Relaxed structures: P63/mmc Zr(0001) on Pnma LaRhO3(110)

6 cells of Zr(0001) on 1 of LaRhO3(110), with [1-100] along [001]; the film is strained by +0.3% and −1.6% in the plane and +0.4% along its normal. The learned potential PET-MAD placed the film on the substrate, for up to three pairs of terminations. DFT then relaxed up to 6 Å on each side of the interface, with the rest of the substrate held and the rest of the film rigid, and the same atoms of each slab alone.

The interface (La20O60Rh20Zr30), relaxed in r2SCAN+rVV10:
130
Lattice="5.5137 0 0 0 9.7387 0 0 0 48" pbc="T T F"
O 1.539 5.68 6.729
Rh 0.21 6.913 6.726
O 0.368 8.795 6.894
La 5.509 3.323 7.115
O 4.051 1.091 7.335
O 1.341 1.518 7.322
O 3.324 3.775 7.375
La 2.811 8.91 7.513
O 4.046 6.736 7.614
Rh 2.7 5.397 8.327
Rh 0.072 0.422 8.351
O 1.062 4.32 9.008
La 2.741 2.343 9.204
O 2.105 7.171 9.307
O 1.748 0.129 9.536
O 5.099 2.085 9.521
O 4.41 8.938 9.564
La 5.365 6.788 9.795
O 3.853 4.762 9.971
Rh 0.015 3.713 10.676
Rh 2.739 8.556 10.678
O 1.68 2.713 11.366
La 0.083 0.633 11.548
O 0.537 5.375 11.723
O 3.834 7.25 11.83
O 1.078 8.216 11.828
O 3.294 0.352 11.935
La 2.84 5.094 12.11
O 4.436 3.012 12.289
Rh 2.757 2.023 12.986
Rh 0 6.893 12.986
O 1.078 1.034 13.684
La 2.674 8.691 13.863
O 2.22 3.695 14.038
O 4.436 5.569 14.145
O 1.679 6.535 14.143
O 4.977 8.41 14.25
La 5.431 3.414 14.425
O 3.834 1.332 14.603
Rh 0 0.343 15.301
Rh 2.757 5.212 15.301
O 1.679 9.093 15.999
La 0.083 7.011 16.178
O 0.537 2.014 16.353
O 3.834 3.889 16.459
O 1.078 4.855 16.458
O 3.294 6.73 16.564
La 2.84 1.734 16.74
O 4.436 9.39 16.918
Rh 0 3.532 17.616
Rh 2.757 8.401 17.616
O 1.078 7.412 18.314
La 2.674 5.33 18.493
O 2.22 0.334 18.668
O 4.436 2.209 18.774
O 1.679 3.175 18.773
O 4.977 5.05 18.879
La 5.431 0.053 19.054
O 3.834 7.71 19.233
Rh 2.757 1.852 19.931
Rh 0 6.721 19.931
O 1.679 5.732 20.629
La 0.083 3.65 20.807
O 0.537 8.392 20.983
O 3.834 0.529 21.089
O 1.078 1.495 21.088
O 3.294 3.369 21.194
La 2.84 8.112 21.369
O 4.436 6.03 21.548
Rh 0 0.172 22.246
Rh 2.757 5.041 22.246
O 1.078 4.052 22.944
La 2.674 1.97 23.122
O 2.22 6.712 23.297
O 4.436 8.587 23.404
O 1.679 9.553 23.402
O 4.95 1.643 23.472
La 5.424 6.41 23.717
O 3.81 4.375 23.857
Rh 5.513 3.317 24.482
Rh 2.761 8.228 24.57
La 0.103 0.306 25.373
O 1.544 2.395 25.365
O 0.452 4.85 25.706
O 1.071 7.947 25.686
O 3.812 6.916 25.778
La 2.824 4.726 25.942
O 3.325 9.671 25.928
O 4.345 2.588 26.015
Rh 5.5 6.799 27.003
Rh 2.966 1.555 27.15
La 2.835 8.168 27.683
La 0.083 3.349 27.771
O 1.615 6.176 28.023
O 2.984 3.326 28.113
O 4.541 5.638 28.388
O 1.529 1.103 28.677
Rh 2.062 4.683 29.54
Zr 0.196 6.639 29.761
Zr 2.976 2.084 29.89
O 1.469 8.336 29.85
O 5.011 2.317 29.989
Zr 0.341 0.332 30.338
Zr 3.047 8.442 31.175
Zr 0.513 3.571 31.29
Zr 3.186 5.43 31.562
Zr 2.173 0.975 33.045
Zr 5.058 9.062 33.425
Zr 5.238 5.845 33.511
Zr 5.051 2.515 33.805
Zr 2.305 7.467 33.834
Zr 2.29 4.041 33.878
Zr 0.41 0.856 36.206
Zr 3.167 2.479 36.206
Zr 0.41 4.102 36.206
Zr 3.167 5.725 36.206
Zr 0.41 7.348 36.206
Zr 3.167 8.971 36.206
Zr 2.286 0.853 38.815
Zr 5.043 2.476 38.815
Zr 2.286 4.099 38.815
Zr 5.043 5.723 38.815
Zr 2.286 7.346 38.815
Zr 5.043 8.969 38.815
Zr 0.415 0.855 41.253
Zr 3.172 2.478 41.253
Zr 0.415 4.101 41.253
Zr 3.172 5.725 41.253
Zr 0.415 7.348 41.253
Zr 3.172 8.971 41.253

The strained slab of P63/mmc Zr(0001) alone (Zr30), relaxed in r2SCAN+rVV10:
30
Lattice="5.5137 0 0 0 9.7387 0 0 0 24" pbc="T T F"
Zr 0.33 0.916 6.959
Zr 3.086 2.543 6.954
Zr 0.329 4.168 6.963
Zr 3.092 5.786 6.957
Zr 0.328 7.411 6.96
Zr 3.093 9.034 6.962
Zr 2.222 0.924 9.38
Zr 4.976 2.543 9.383
Zr 2.222 4.168 9.381
Zr 4.976 5.793 9.386
Zr 2.22 7.411 9.382
Zr 4.98 9.037 9.386
Zr 0.351 0.927 12.005
Zr 3.108 2.55 12.005
Zr 0.351 4.173 12.005
Zr 3.108 5.797 12.005
Zr 0.351 7.42 12.005
Zr 3.108 9.043 12.005
Zr 2.227 0.925 14.614
Zr 4.984 2.548 14.614
Zr 2.227 4.171 14.614
Zr 4.984 5.794 14.614
Zr 2.227 7.417 14.614
Zr 4.984 9.04 14.614
Zr 0.356 0.927 17.052
Zr 3.113 2.55 17.052
Zr 0.356 4.173 17.052
Zr 3.113 5.796 17.052
Zr 0.356 7.419 17.052
Zr 3.113 9.042 17.052
